Relaxed structures: amorphous SiO2/HfO2 with an oxide layer of 50% Sc and 50% Yb

Each slab has the added oxide between SiO2 below and HfO2 above. Learned potentials melted, quenched and relaxed it. DFT then relaxed only its middle, for up to 12 steps.

A slab (Hf24O108Sc4Si24Yb4), relaxed in r2SCAN:
164
Lattice="10.5 0 0 0 10.5 0 0 0 29" pbc="T T F"
O 4.413 2.258 5.265
O 3.94 5.146 5.315
O 2.058 3.404 5.454
O 4.41 7.723 5.569
O 2.868 0.084 5.726
O 1.858 6.798 5.724
O 5.436 10.142 5.656
Si 3.628 3.621 5.799
O 9.622 7.086 5.773
O 7.02 7.79 5.931
Si 4.308 0.776 6.014
O 0.536 1.276 5.963
Si 3.434 6.524 6.051
O 0.703 9.109 6.144
Si 5.616 8.594 6.22
O 10.113 3.799 6.295
Si 0.883 2.815 6.383
O 7.891 5.193 6.404
Si 0.564 7.515 6.401
Si 8.194 6.815 6.525
Si 1.424 10.497 6.462
O 8.135 2.381 7.116
Si 8.693 3.921 7.068
O 3.928 3.719 7.388
O 4.317 1.161 7.605
O 3.536 6.479 7.661
O 5.439 8.671 7.837
O 1.507 2.741 7.899
O 0.491 7.145 7.997
O 1.609 0.13 8.084
O 6.822 0.281 8.133
O 8.406 7.182 8.105
Si 4.563 2.6 8.342
Si 7.302 1.797 8.4
O 6.127 2.892 8.44
O 8.848 4.271 8.629
Si 1.221 1.483 8.886
Si 9.74 7.282 9.044
Si 6.03 9.64 8.987
Si 3.29 6.258 9.267
O 10.262 1.67 9.507
O 3.978 2.686 9.816
O 1.991 5.5 9.786
O 7.242 8.992 9.805
O 7.838 1.965 9.931
O 4.641 5.54 9.882
O 3.242 7.784 9.911
O 9.838 8.67 9.867
O 4.861 9.894 10.042
Si 8.586 4.817 10.102
O 9.678 6.082 10.185
O 2.03 1.177 10.32
O 7.162 5.384 10.521
Si 9.238 1.866 10.795
Si 4.302 8.564 10.833
Si 8.489 9.141 10.77
O 9.335 3.684 11.022
O 9.002 0.14 11.105
Si 3.111 2.216 11.084
Si 5.69 5.904 11.066
O 5.499 7.54 11.236
Yb 0.884 4.791 11.398
O 2.281 3.357 11.797
Yb 0.691 10.1 11.751
O 8.363 8.192 12.013
O 4.029 1.34 12.079
O 3.599 9.2 12.12
O 10.099 1.814 12.296
O 5.49 5.328 12.545
O 0.778 8.29 12.639
Si 3.639 0.07 13.013
O 0.381 5.715 13.238
Sc 9.586 7.37 13.327
O 2.051 0.21 13.378
O 10.022 10.114 13.652
Si 9.602 1.166 13.756
O 8.026 1.389 13.993
O 4.568 10.437 14.287
Yb 5.63 6.116 14.437
O 7.642 7.072 14.56
Sc 1.215 9.161 14.565
O 2.632 7.71 14.671
Hf 1.346 6.096 15.006
O 10.291 1.694 15.15
O 10.443 7.605 15.178
O 3.63 5.639 15.356
O 0.858 4.357 15.721
Sc 4.23 0.816 16.007
Hf 7.813 1.551 15.96
O 3.068 2.48 16.027
O 6.091 4.713 16.067
O 5.568 7.907 16.111
Hf 7.535 8.021 16.236
O 5.944 1.734 16.25
O 8.377 3.484 16.263
Hf 1.13 2.624 16.387
O 2.512 9.618 16.361
O 8.361 9.905 16.367
Hf 3.473 7.538 16.501
Sc 4.207 4.213 16.793
Si 7.454 4.577 16.964
O 1.705 6.697 17.064
O 7.969 6.162 17.194
O 0.578 0.837 17.808
O 4.349 6.062 17.754
O 4.026 0.434 18.021
O 8.301 1.364 17.981
O 1.42 3.278 18.262
Hf 2.19 10.01 18.274
Hf 9.305 10.046 18.274
O 8.083 8.358 18.484
O 4.506 3.379 18.598
O 7.331 4.244 18.586
O 3.248 8.309 18.698
O 0.459 8.901 18.678
Yb 0.936 6.842 19.062
Hf 7.871 6.513 19.27
Hf 4.346 1.74 19.479
Hf 4.197 6.772 19.535
Hf 0.577 2.114 19.559
Hf 7.848 2.463 19.552
O 9.564 3.281 19.861
O 9.621 6.096 19.921
O 9.524 0.63 20.007
O 2.412 0.892 19.951
O 6.172 1.185 19.979
O 2.561 5.888 20.041
O 6.069 6.217 20.038
O 0.814 2.04 21.639
O 4.316 2.038 21.637
O 7.816 2.038 21.637
O 0.814 7.291 21.647
O 4.314 7.289 21.641
O 7.819 7.288 21.644
O 0.817 4.765 21.839
O 4.316 4.764 21.838
O 7.818 4.763 21.837
O 0.817 10.013 21.836
O 4.317 10.012 21.834
O 7.821 10.011 21.837
Hf 2.567 0.628 22.122
Hf 6.069 0.626 22.121
Hf 9.568 0.628 22.123
Hf 2.566 5.879 22.13
Hf 6.068 5.877 22.128
Hf 9.567 5.879 22.131
Hf 0.816 3.291 23.225
Hf 4.316 3.289 23.223
Hf 7.817 3.289 23.223
Hf 0.817 8.544 23.229
Hf 4.318 8.542 23.226
Hf 7.819 8.541 23.227
O 2.569 1.997 23.593
O 6.067 1.997 23.591
O 9.564 1.996 23.596
O 2.572 7.248 23.601
O 6.064 7.249 23.596
O 9.565 7.246 23.605
O 2.566 9.69 23.649
O 6.069 9.689 23.648
O 2.566 4.437 23.653
O 6.067 4.437 23.651
O 9.567 4.436 23.653
O 9.569 9.688 23.652

A slab (Hf24O108Sc4Si24Yb4), relaxed in r2SCAN:
164
Lattice="10.5 0 0 0 10.5 0 0 0 29" pbc="T T F"
O 0.461 9.756 5.328
O 0.655 1.933 5.433
O 9.621 7.134 5.523
O 3.019 0.403 5.761
O 9.746 4.379 5.827
Si 1.363 0.512 5.937
Si 9.87 8.713 6.021
O 8.379 9.39 6.011
Si 10.28 2.947 6.418
O 5.738 10.232 6.44
Si 9.252 5.818 6.471
Si 4.124 10.233 6.818
O 7.651 5.815 6.876
O 3.642 8.702 6.879
O 8.962 2.128 6.956
O 4.944 6.432 6.954
Si 7.14 9.61 7.068
O 2.16 6.698 7.417
O 0.056 8.493 7.474
O 1.25 0.537 7.553
Si 3.674 7.267 7.589
O 0.745 3.134 7.733
Si 6.43 6.566 7.669
O 6.796 8.162 7.732
O 10.139 5.967 7.827
Si 0.728 7.141 8.07
O 7.773 0.113 8.182
O 4.055 0.388 8.311
Si 8.644 1.46 8.408
Si 0.999 1.764 8.59
O 7.624 2.563 9.142
O 6.143 5.999 9.19
O 3.961 7.389 9.184
O 10.032 1.368 9.26
O 2.242 1.804 9.602
O 0.963 7.293 9.66
Si 3.544 0.804 9.791
Si 5.163 6.893 10.156
O 4.714 1.444 10.684
Si 7.534 2.919 10.711
O 9.051 6.886 10.714
O 3.009 10.034 10.709
Si 0.113 6.687 10.895
O 5.998 8.009 10.932
O 8.68 3.972 11.085
O 0.505 5.119 11.175
O 4.686 5.757 11.248
O 7.714 1.451 11.369
O 6.225 3.575 11.599
O 0.263 2.639 11.923
Si 10.037 4.095 11.948
Sc 7.704 7.634 11.874
Si 5.728 5.032 12.239
O 0.628 7.406 12.274
O 8.339 9.421 12.276
Si 2.65 10.007 12.283
O 1.099 0.061 12.434
Si 7.925 0.406 12.584
Sc 4.937 1.85 12.56
O 3.418 3.191 12.711
O 6.895 5.977 12.832
Si 0.358 1.405 12.937
O 2.884 8.491 12.897
O 3.524 0.486 13.249
Si 1.836 7.274 13.299
O 6.525 0.533 13.412
O 9.275 1.018 13.368
O 2.569 5.828 13.399
O 9.613 4.535 13.467
O 4.986 4.837 13.716
Si 3.338 4.403 13.787
O 9.072 7.105 14.271
O 0.888 1.915 14.374
Si 9.369 5.56 14.729
O 5.629 8.157 14.721
O 1.45 7.783 14.815
Sc 6.161 6.257 14.902
O 5.137 2.097 15.012
Sc 6.088 10.009 15.094
Yb 2.941 1.636 15.174
O 2.95 3.758 15.189
Yb 9.529 1.466 15.541
O 7.955 5.281 15.609
Yb 9.963 8.477 15.603
O 7.712 2.481 15.701
O 0.184 5.418 15.686
Yb 3.433 8.06 15.67
O 8.115 10.143 15.817
O 4.387 6.154 15.867
O 4.167 10.18 15.87
O 0.571 10.329 15.922
Si 6.192 2.523 16.133
O 5.89 3.863 17.07
O 6.04 1.355 17.402
O 2.611 1.315 17.504
O 2.475 6.631 17.453
O 9.472 6.628 17.517
O 9.582 3.985 17.573
Hf 0.762 5.187 17.649
Hf 4.186 5.243 17.637
O 6.233 6.425 17.586
O 2.595 9.191 17.576
O 6.091 9.307 17.57
O 9.594 1.222 17.69
O 2.495 4.113 17.663
Hf 7.903 5.213 17.723
O 9.633 9.187 17.691
Hf 7.884 10.311 17.91
Hf 0.884 10.396 17.921
Hf 4.299 10.366 17.915
Hf 6.015 2.564 19.148
Hf 9.552 2.638 19.12
Hf 2.533 2.656 19.096
O 7.683 3.681 19.128
Hf 2.546 7.767 19.117
Hf 6.099 7.76 19.079
O 4.378 3.678 19.202
Hf 9.6 7.759 19.164
O 0.774 3.686 19.318
O 4.338 8.865 19.306
O 7.82 8.867 19.35
O 4.29 6.361 19.424
O 0.867 8.918 19.384
O 4.368 1.138 19.534
O 7.744 1.127 19.523
O 0.88 1.18 19.543
O 0.793 6.37 19.471
O 7.892 6.343 19.553
O 2.574 2.264 21.197
O 6.076 2.265 21.198
O 9.577 2.263 21.2
O 2.577 7.514 21.195
O 6.079 7.516 21.194
O 9.579 7.516 21.193
O 2.577 4.988 21.393
O 6.074 4.987 21.392
O 9.573 4.988 21.394
O 2.576 10.237 21.39
O 6.078 10.239 21.392
O 9.576 10.236 21.394
Hf 0.826 0.851 21.681
Hf 4.327 0.852 21.679
Hf 7.828 0.853 21.683
Hf 0.825 6.101 21.678
Hf 4.326 6.103 21.679
Hf 7.824 6.101 21.68
Hf 2.575 3.515 22.782
Hf 6.074 3.515 22.782
Hf 9.575 3.515 22.784
Hf 2.576 8.765 22.78
Hf 6.077 8.766 22.78
Hf 9.576 8.763 22.781
O 0.825 7.47 23.149
O 4.328 7.471 23.15
O 0.826 2.22 23.154
O 4.325 2.219 23.152
O 7.827 2.221 23.155
O 0.826 4.661 23.205
O 4.325 4.661 23.206
O 7.822 4.661 23.208
O 7.826 7.47 23.151
O 0.827 9.911 23.207
O 4.325 9.911 23.204
O 7.825 9.912 23.209

A slab (Hf24O108Sc4Si24Yb4), relaxed in r2SCAN:
164
Lattice="10.5 0 0 0 10.5 0 0 0 29" pbc="T T F"
O 3.448 8.718 5.17
O 0.634 7.739 5.324
O 6.03 9.548 5.299
O 8.596 8.468 5.658
O 4.009 0.845 5.766
O 7.993 0.663 5.931
Si 2.166 7.961 5.896
Si 4.506 9.771 5.881
O 9.42 3.087 6.05
O 9.349 5.873 6.141
O 2.666 6.396 6.122
Si 7.485 9.611 6.072
O 3.148 3.468 6.233
Si 9.773 7.464 6.214
O 10.472 0.589 6.316
Si 9.185 1.55 6.609
Si 3.411 1.947 6.829
Si 2.521 4.906 6.83
Si 9.834 4.478 6.855
O 0.948 4.583 7.004
O 1.863 9.152 7.01
Si 1.078 0.036 7.371
O 2.069 1.305 7.487
O 4.611 9.432 7.479
O 7.209 9.273 7.635
O 10.144 7.732 7.791
O 4.399 2.02 8.126
O 8.902 1.745 8.209
O 3.348 5.159 8.187
O 9.188 4.302 8.343
Si 5.838 8.989 8.433
O 0.243 10.16 8.711
O 5.655 7.423 8.822
Si 10.113 8.694 9.12
Si 9.137 2.955 9.277
Si 3.998 1.968 9.712
O 8.609 8.695 9.726
Si 3.214 4.894 9.781
O 3.077 3.279 10.002
O 6.219 9.622 9.952
O 3.464 0.431 10.085
O 10.384 2.574 10.321
Si 5.229 7.053 10.331
O 0.516 8.139 10.287
O 4.588 5.59 10.444
O 2.007 5.719 10.368
O 8.141 3.197 10.568
O 5.163 2.163 10.827
O 4.067 8.239 10.778
Si 7.411 8.735 10.782
O 6.595 7.333 11.148
Sc 1.971 7.47 11.215
Si 3.782 9.856 11.277
Si 9.432 2.975 11.635
O 8.005 9.139 12.228
O 2.488 9.495 12.178
O 4.831 0.074 12.352
Si 5.114 1.736 12.386
O 9.957 4.201 12.476
O 9.024 1.803 12.763
O 6.501 2.277 12.97
O 1.773 6.576 12.998
O 3.988 2.321 13.397
O 9.273 6.942 13.422
Si 8.255 8.149 13.556
O 4.079 5.326 13.702
Si 7.827 2.062 13.83
Yb 0.16 5.449 13.92
Si 2.976 6.485 14.06
O 6.725 7.819 14.07
O 3.886 7.791 14.28
Yb 2.92 9.688 14.291
O 1.566 3.481 14.644
O 8.255 3.331 14.779
Hf 3.514 3.66 14.788
O 8.704 9.18 14.753
O 7.368 1.028 15.004
Sc 5.637 6.428 15.092
O 1.378 8.501 15.185
O 2.227 5.923 15.4
Yb 6.508 9.479 15.502
O 4.57 10.457 15.491
O 7.344 5.642 15.667
O 1.901 0.474 15.924
Si 8.408 4.525 15.886
Yb 10.349 9.743 15.884
O 4.777 4.668 16.061
O 9.943 5.058 16.055
Sc 1.133 2.346 16.186
O 9.854 1.314 16.292
O 5.444 7.877 16.503
O 3.284 2.561 16.649
Sc 1.811 7.362 16.791
Hf 8.046 1.619 16.892
Hf 3.647 0.524 17.134
O 8.386 3.672 17.309
O 7.522 10.196 17.263
O 0.017 8.534 17.595
O 2.781 9.118 17.752
O 5.936 2.801 18
Hf 4.724 4.409 17.998
O 3.421 6.352 17.999
O 0.679 3.047 18.077
O 5.942 6.026 18.242
O 0.935 6.096 18.198
O 5.162 9.925 18.3
Hf 9.973 4.69 18.407
Hf 4.734 7.908 18.36
O 8.998 6.627 18.817
O 8.193 1.391 18.93
Si 9.78 8.077 18.964
O 2.948 0.982 19.066
Hf 6.986 10.086 19.3
O 3.159 4.158 19.374
O 8.673 9.059 19.514
Hf 1.777 2.57 19.675
Hf 7.022 2.788 19.721
O 8.412 4.378 19.739
Hf 2.247 6.017 19.675
Hf 7.201 6.091 19.733
Hf 2.077 9.655 19.699
O 6.137 7.987 19.943
O 3.187 7.955 19.995
O 0.551 8.089 20.057
O 0.765 0.862 20.195
O 0.686 4.496 20.169
O 5.856 4.492 20.182
O 5.995 1.081 20.253
O 1.847 2.743 21.798
O 7.096 2.733 21.799
O 1.849 6.232 21.792
O 7.098 6.235 21.796
O 1.849 9.735 21.797
O 7.099 9.729 21.798
O 4.571 2.733 21.991
O 9.819 2.738 21.989
O 4.573 6.233 21.988
O 9.822 6.235 21.985
O 4.573 9.732 21.989
O 9.825 9.738 21.991
Hf 0.437 0.988 22.281
Hf 5.688 0.982 22.282
Hf 0.44 4.487 22.279
Hf 5.688 4.484 22.281
Hf 0.44 7.984 22.276
Hf 5.691 7.982 22.282
Hf 3.103 2.734 23.38
Hf 8.353 2.735 23.382
Hf 3.104 6.232 23.377
Hf 8.356 6.233 23.379
Hf 3.104 9.731 23.379
Hf 8.354 9.733 23.38
O 1.812 7.984 23.748
O 1.81 0.99 23.751
O 4.25 0.981 23.804
O 7.06 0.983 23.752
O 9.501 0.986 23.807
O 1.812 4.49 23.754
O 4.253 4.483 23.805
O 7.063 4.487 23.752
O 9.504 4.485 23.804
O 4.253 7.982 23.805
O 7.063 7.984 23.755
O 9.504 7.983 23.801

A slab (Hf24O108Sc4Si24Yb4), relaxed in r2SCAN:
164
Lattice="10.5 0 0 0 10.5 0 0 0 29" pbc="T T F"
O 6.463 9.793 5.327
O 0.962 0.732 5.381
O 8.982 10.395 5.388
O 3.79 0.089 5.609
O 9.45 2.54 5.629
O 8.366 7.775 5.565
O 7.145 3.904 5.708
O 9.337 5.275 5.938
Si 7.912 9.303 5.906
Si 9.97 1.032 5.988
O 4.889 5.607 6.011
O 4.597 8.189 6.055
Si 2.286 0.317 6.245
Si 5.062 9.721 6.165
O 4.737 3.018 6.251
Si 8.681 3.822 6.276
Si 5.747 4.28 6.443
Si 9.066 6.73 6.62
Si 4.341 6.861 6.916
O 0.046 7.358 6.95
O 1.889 9.407 6.956
O 2.49 1.681 7.118
O 2.732 6.909 7.261
Si 3.699 2.698 7.441
Si 1.471 7.931 7.514
O 7.829 9.237 7.54
O 9.979 0.842 7.604
O 5.452 10.163 7.704
O 8.748 3.639 7.896
O 8.011 6.479 7.88
O 3.157 4.156 7.981
O 6.177 4.528 7.994
O 5.326 6.929 8.226
O 0.675 4.201 8.62
Si 6.609 5.971 8.6
Si 6.807 9.943 8.594
O 4.516 2.015 8.66
O 7.605 0.823 8.926
Si 9.233 0.748 9.024
Si 9.748 3.605 9.149
O 1.216 8.213 9.098
Si 2.184 4.274 9.265
O 9.615 9.818 9.659
O 9.738 2.1 9.814
O 6.406 9.059 9.864
O 2.7 3.041 10.206
O 2.293 5.622 10.184
O 6.796 6.041 10.19
Si 0.12 8.652 10.211
Si 4.109 2.19 10.264
O 9.239 4.628 10.274
O 9.803 7.249 10.55
O 3.741 0.823 11.073
O 5.347 2.847 11.169
Si 9.639 5.818 11.27
Si 6.575 9.391 11.442
O 0.689 9.287 11.547
O 7.491 0.163 11.573
Si 6.915 6.479 11.722
Si 2.138 5.665 11.814
O 7.343 8.06 12.045
O 0.486 5.352 12.077
O 5.134 9.433 12.18
O 8.346 5.859 12.304
Si 4.184 0.21 12.529
O 3.02 4.55 12.533
O 5.632 6.27 12.59
Si 5.954 2.591 12.688
O 2.309 6.997 12.731
Sc 8.867 0.838 12.793
O 7.59 2.457 12.931
O 5.14 1.304 13.27
O 0.234 1.272 13.437
Yb 1.361 8.805 13.396
O 2.997 10.326 13.56
O 5.742 3.788 13.769
Sc 4.416 5.278 13.757
O 10.229 7.496 13.889
Sc 8.336 7.789 14.046
O 8.394 9.912 14.091
Yb 0.728 5.63 14.453
O 10.277 3.713 14.584
Si 0.096 2.107 14.811
Yb 7.855 3.569 14.832
O 2.799 5.263 15.137
O 8.137 5.763 15.145
O 9.058 1.723 15.393
Sc 2.781 0.033 15.693
O 1.308 9.218 15.667
O 7.35 8.414 15.779
O 5.404 5.765 15.855
O 4.28 9.251 15.863
Hf 7.809 0.035 15.953
O 1.192 1.715 15.953
O 6.647 2.09 15.988
O 0.659 6.54 16.326
Hf 7.119 6.554 16.648
Hf 3.719 5.4 16.798
O 9.361 10.212 17.096
Hf 0.23 8.705 17.302
O 6.405 0.022 17.501
O 3.845 0.541 17.626
Hf 5.577 1.92 17.629
O 4.2 3.57 17.579
O 3.816 7.24 17.623
O 9.157 7.252 17.585
Hf 4.962 9.097 17.644
O 9.771 3.822 17.728
Yb 10.46 1.6 17.949
Hf 0.09 5.66 17.965
O 7.412 5.387 18.247
O 2.065 5.121 18.308
O 6.493 7.882 18.305
O 1.236 10.213 18.294
O 6.798 2.691 18.848
O 1.058 7.471 18.766
O 1.734 2.22 19.056
Hf 2.748 0.471 19.33
Hf 3.122 3.647 19.349
Hf 8.337 3.778 19.282
Hf 2.878 7.127 19.359
Hf 8.17 7.416 19.365
O 3.806 9.039 19.55
O 4.205 1.971 19.787
O 9.464 2.169 19.756
O 4.016 5.489 19.848
O 9.459 5.634 19.788
O 9.329 8.866 19.778
O 2.911 0.279 21.434
O 8.164 0.285 21.42
O 2.912 3.769 21.441
O 8.164 3.781 21.42
O 2.914 7.267 21.433
O 8.166 7.279 21.417
O 0.189 0.281 21.629
O 5.434 0.281 21.617
O 0.189 3.779 21.632
O 5.436 3.779 21.623
O 0.192 7.282 21.624
O 5.438 7.277 21.613
Hf 4.317 2.029 21.919
Hf 9.573 2.031 21.912
Hf 4.319 5.527 21.918
Hf 9.575 5.531 21.908
Hf 4.321 9.027 21.911
Hf 9.576 9.031 21.909
Hf 1.657 0.277 23.02
Hf 6.905 0.282 23.002
Hf 1.654 3.776 23.025
Hf 6.908 3.782 23.005
Hf 1.656 7.276 23.018
Hf 6.907 7.281 23
O 0.504 2.028 23.449
O 2.948 2.022 23.398
O 5.756 2.031 23.439
O 8.195 2.035 23.377
O 0.504 5.531 23.445
O 2.947 5.526 23.393
O 5.757 5.534 23.439
O 8.196 5.535 23.372
O 0.505 9.029 23.446
O 2.948 9.023 23.381
O 5.756 9.031 23.432
O 8.195 9.032 23.369

A slab (Hf24O108Sc4Si24Yb4), relaxed in r2SCAN:
164
Lattice="10.5 0 0 0 10.5 0 0 0 29" pbc="T T F"
O 3.967 4.629 5.197
O 3.258 1.998 5.432
O 1.226 3.705 5.488
O 4.621 7.228 5.53
Si 2.859 3.557 5.792
O 6.643 5.344 5.86
Si 5.016 5.669 5.944
O 9.304 4.615 6.24
O 6.356 9.007 6.194
O 3.869 9.921 6.249
O 9.648 1.973 6.261
O 8.404 7.239 6.298
O 8.76 9.915 6.422
Si 10.417 3.417 6.471
Si 4.815 8.59 6.464
Si 8.084 5.656 6.625
Si 3.644 0.997 6.679
Si 7.81 8.662 6.827
Si 8.967 0.831 7.209
O 5.014 1.647 7.268
O 2.965 3.715 7.404
O 4.716 5.544 7.522
O 2.458 1.23 7.821
O 7.546 1.38 7.768
O 0.539 3.223 7.99
O 4.599 8.04 7.993
O 2.336 6.853 8.177
O 8.011 5.58 8.254
Si 6.07 1.26 8.415
Si 2.073 2.758 8.356
Si 3.93 6.607 8.42
O 9.85 0.458 8.504
O 7.625 8.585 8.46
O 5.637 10.237 8.783
O 10.43 6.488 8.977
O 0.984 8.976 9.069
Si 1.223 7.394 9.223
Si 8.992 5.862 9.489
Si 6.624 9.209 9.603
Si 0.443 10.41 9.604
O 6.031 2.062 9.814
O 2.417 2.998 9.909
O 4.067 6.135 9.927
O 1.814 0.591 10.147
O 9.326 4.515 10.35
O 8.078 6.757 10.486
O 5.678 8.291 10.521
O 7.616 9.944 10.692
O 1.653 7.145 10.762
O 10.126 0.059 11.009
Si 2.462 1.786 11.019
O 4.804 3.878 11.028
Si 5.416 2.418 11.278
Si 4.384 5.361 11.281
O 4.025 1.51 11.547
Si 8.896 9.767 11.664
Si 9.64 4.484 11.945
O 9.469 8.258 11.863
O 0.688 4.94 12.132
O 5.543 6.132 12.053
Si 1.624 6.265 12.08
Si 8.333 7.11 12.067
Si 5.576 7.766 12.065
O 3.046 5.42 12.227
O 1.694 2.124 12.377
O 6.409 2.431 12.527
O 9.306 3.099 12.666
O 8.811 5.7 12.697
O 7.077 7.924 12.713
O 4.292 8.338 12.793
O 8.753 10.372 13.177
O 1.406 7.099 13.424
Sc 0.135 1.439 13.68
O 2.152 10.202 13.76
Sc 3.17 1.39 14.019
Hf 7.601 3.149 14.076
Yb 2.478 4.551 14.323
Hf 2.859 8.425 14.257
O 4.099 3.248 14.564
O 9.118 7.975 14.591
Si 8.829 9.525 14.658
O 1.472 2.259 14.898
O 9.289 2.369 15.026
O 7.411 4.789 14.982
O 3.376 6.297 14.971
O 10.091 10.431 15.261
O 0.7 4.873 15.402
O 6.787 2.165 15.639
Yb 0.096 6.888 15.602
O 4.393 8.765 15.562
O 7.645 10.041 15.617
O 4.074 0.853 15.691
O 1.48 8.446 15.844
Sc 4.636 6.933 16.327
Hf 4.779 2.671 16.405
Sc 0.305 3.196 16.376
Hf 8.368 1.177 16.499
Hf 0.824 10.015 16.983
Yb 7.761 5.206 17.072
Hf 4.297 9.952 17.237
O 3.028 3.215 17.315
O 6.393 7.043 17.279
O 10.409 1.318 17.404
O 9.549 6.431 17.448
O 9.082 3.463 17.502
O 5.906 4.008 17.565
O 5.184 1.273 17.827
O 3.615 7.715 17.779
O 2.528 10.334 17.87
O 10.076 9.02 18.025
O 7.946 0.846 18.422
O 1.766 5.299 18.744
O 5.775 9.6 18.747
Hf 9.717 7.444 19.141
Hf 2.734 3.658 19.215
O 7.306 5.703 19.241
Hf 6.238 7.599 19.193
Yb 9.554 2.23 19.255
Hf 6.233 0.98 19.441
Hf 2.806 6.846 19.422
Hf 5.996 4.28 19.566
O 4.211 5.215 19.563
O 4.634 2.662 19.927
O 1.016 2.84 19.87
O 7.52 2.798 19.941
O 1.032 7.773 19.896
O 8.008 8.198 19.901
O 4.469 7.847 20.074
O 2.676 1.391 21.57
O 6.173 1.393 21.568
O 9.671 1.391 21.565
O 2.675 6.641 21.568
O 6.169 6.642 21.57
O 9.674 6.64 21.566
O 2.676 3.918 21.761
O 6.17 3.919 21.762
O 9.675 3.916 21.761
O 2.676 9.168 21.761
O 6.171 9.169 21.76
O 9.673 9.168 21.76
Hf 0.926 2.802 22.048
Hf 7.922 2.802 22.05
Hf 0.924 8.053 22.047
Hf 7.923 8.053 22.049
Hf 4.423 2.801 22.052
Hf 4.424 8.051 22.051
Hf 9.674 0.14 23.15
Hf 9.675 5.388 23.149
Hf 2.676 0.137 23.152
Hf 6.174 0.138 23.152
Hf 2.675 5.388 23.152
Hf 6.173 5.387 23.154
O 0.92 1.433 23.522
O 4.427 1.432 23.528
O 7.926 1.432 23.525
O 0.921 6.682 23.519
O 4.423 6.681 23.526
O 7.925 6.679 23.52
O 0.927 4.24 23.576
O 4.422 4.237 23.583
O 7.923 4.238 23.576
O 0.926 9.492 23.573
O 4.425 9.489 23.579
O 7.923 9.49 23.576

A slab (Hf24O108Sc4Si24Yb4), relaxed in r2SCAN:
164
Lattice="10.5 0 0 0 10.5 0 0 0 29" pbc="T T F"
O 2.502 4.258 5.11
O 5.231 5.897 5.332
O 10.445 3.09 5.529
Si 3.899 4.96 5.76
O 7.493 2.953 5.954
O 7.966 6.501 5.989
Si 1.437 3.488 6.123
O 4.702 3.563 6.087
Si 9.06 3.06 6.469
Si 6.396 6.218 6.476
O 0.376 6.528 6.502
O 3.147 6.063 6.732
O 2.119 2.193 6.787
Si 6.14 3.351 6.837
Si 9.309 6.097 6.872
O 9.16 4.525 7.113
O 5.918 7.503 7.332
O 6.425 4.864 7.413
Si 1.668 5.991 7.423
O 9.197 1.808 7.502
O 1.319 4.409 7.483
O 5.834 2.175 7.906
O 5.696 10.062 8.071
O 3.481 0.656 8.152
Si 2.323 1.757 8.34
O 9.209 6.753 8.32
Si 6.169 8.598 8.492
Si 5.029 0.92 8.571
O 7.749 8.847 8.683
O 0.892 1.212 8.861
O 1.892 6.64 8.902
Si 9.854 1.72 8.985
Si 8.908 7.962 9.366
O 3.024 2.723 9.505
O 10.22 8.847 9.512
O 10.033 3.213 9.64
O 5.381 7.982 9.741
O 8.934 0.899 10.034
O 5.004 1.168 10.177
Si 2.059 6.195 10.436
O 1.617 4.676 10.632
Si 4.067 2.369 10.746
O 8.259 7.507 10.844
Si 0.254 3.829 10.96
O 3.562 6.541 10.981
Si 5.083 7.148 11.047
O 5.114 3.536 11.15
Sc 0.612 9.311 11.149
O 1.79 0.304 11.218
O 6.105 5.837 11.332
O 0.971 7.089 11.267
Si 8.475 0.649 11.572
O 9.711 4.792 11.691
O 7.088 10.346 11.795
O 0.733 2.648 11.947
Sc 8.251 5.911 12.149
O 3.31 2.105 12.152
O 9.452 9.96 12.208
Si 1.804 1.496 12.283
Si 5.675 4.508 12.285
O 5.346 8.106 12.323
O 8.585 1.999 12.44
Hf 7.756 8.742 12.77
O 7.189 4.104 12.892
Si 0.653 7.161 12.916
O 1.427 8.603 13.031
O 9.542 7.343 13.103
O 4.732 5.015 13.456
Si 8.124 2.915 13.708
O 1.277 5.927 13.688
O 1.464 0.967 13.786
O 7.125 6.875 13.786
Yb 4.931 6.985 14.053
O 9.411 3.538 14.536
O 7.512 9.328 14.644
O 7.145 2.085 14.671
Hf 1.921 9.723 14.692
O 3.743 8.862 15.02
Sc 0.446 4.913 15.153
O 0.502 8.547 15.421
Sc 7.196 0.484 15.799
Yb 7.707 7.463 15.903
O 5.521 7.438 16.069
Yb 0.293 1.835 16.193
O 9.645 6.395 16.205
O 1.88 0.349 16.272
O 1.544 3.731 16.275
O 9.059 0.542 16.35
O 1.691 6.363 16.435
Si 4.566 8.706 16.443
Si 0.455 7.402 16.543
O 5.537 9.947 16.852
O 3.538 8.558 17.687
O 7.909 8.677 17.665
O 10.03 3.155 17.788
O 7.298 6.129 17.773
Hf 2.28 4.893 17.916
O 3.976 6.055 17.926
O 0.352 8.284 17.937
O 3.994 3.588 18
O 7.211 3.635 18.029
O 7.066 0.734 18.116
O 0.277 0.735 18.187
O 4.027 0.69 18.295
Hf 8.973 4.875 18.318
Yb 2.119 10.193 18.329
Hf 9.002 10.306 18.321
Hf 5.6 4.964 18.411
O 0.356 5.546 18.45
Si 5.545 0.095 18.6
Hf 7.423 7.656 19.389
Hf 0.266 2.315 19.532
Hf 3.744 2.323 19.547
Hf 3.811 7.499 19.457
O 5.631 9.182 19.529
Hf 7.289 2.36 19.574
O 1.972 3.713 19.714
O 2.254 6.322 19.691
O 8.982 6.455 19.71
O 5.656 6.567 19.733
Hf 0.449 7.222 19.671
O 8.959 1.248 19.784
O 2.045 1.264 19.811
O 5.595 1.253 19.907
O 5.569 3.804 20.036
O 9.007 3.789 20.024
O 2.079 8.816 19.989
O 9.004 9.035 19.967
O 0.302 2.64 21.614
O 3.8 2.64 21.615
O 7.302 2.642 21.614
O 0.303 7.89 21.616
O 3.801 7.89 21.618
O 7.305 7.891 21.617
O 0.308 5.167 21.811
O 3.807 5.166 21.811
O 7.307 5.169 21.808
O 0.306 10.416 21.81
O 3.805 10.416 21.811
O 7.306 10.417 21.808
Hf 2.056 4.052 22.101
Hf 5.557 4.053 22.098
Hf 9.056 4.054 22.099
Hf 2.055 9.302 22.102
Hf 5.556 9.304 22.1
Hf 9.056 9.303 22.101
Hf 0.306 1.389 23.199
Hf 3.807 1.389 23.199
Hf 7.307 1.389 23.197
Hf 0.308 6.638 23.201
Hf 3.808 6.637 23.201
Hf 7.308 6.638 23.2
O 2.057 0.24 23.625
O 5.558 0.242 23.624
O 9.056 0.241 23.624
O 2.053 2.682 23.574
O 5.553 2.683 23.57
O 9.053 2.683 23.57
O 2.059 5.49 23.626
O 5.559 5.491 23.625
O 9.057 5.492 23.624
O 2.053 7.932 23.576
O 5.554 7.933 23.572
O 9.056 7.933 23.574
